Relaxed surfaces of GaOCl (Pca21)

Miller indices refer to the conventional cell with roughly a = 5.7 Å, b = 8.2 Å, c = 5.0 Å. A slab's termination, or an adsorbate's site, needn't be the most stable one. Unless it was free, the lattice is the bulk crystal's, which may come from another functional.

A (010) slab (8 Cl, 8 Ga and 8 O atoms), relaxed in r2SCAN+rVV10:
24
Lattice="5.051 0 0 0 5.6271 0 0 0 27.8396" pbc="T T F"
Cl 0.931 0.061 6.963
Cl 3.456 2.753 6.963
Ga 4.027 3.277 8.918
Ga 1.502 5.164 8.918
O 0.743 3.518 9.418
O 3.268 4.922 9.418
O 0.744 0.704 10.178
O 3.269 2.109 10.178
Ga 4.028 0.463 10.677
Ga 1.502 2.35 10.677
Cl 0.923 2.875 12.631
Cl 3.449 5.566 12.631
Cl 0.923 0.061 15.209
Cl 3.449 2.752 15.209
Ga 4.028 3.277 17.162
Ga 1.502 5.164 17.162
O 0.744 3.518 17.662
O 3.269 4.923 17.662
O 0.743 0.705 18.422
O 3.268 2.109 18.422
Ga 4.027 0.463 18.922
Ga 1.502 2.35 18.922
Cl 0.931 2.874 20.877
Cl 3.456 5.566 20.877
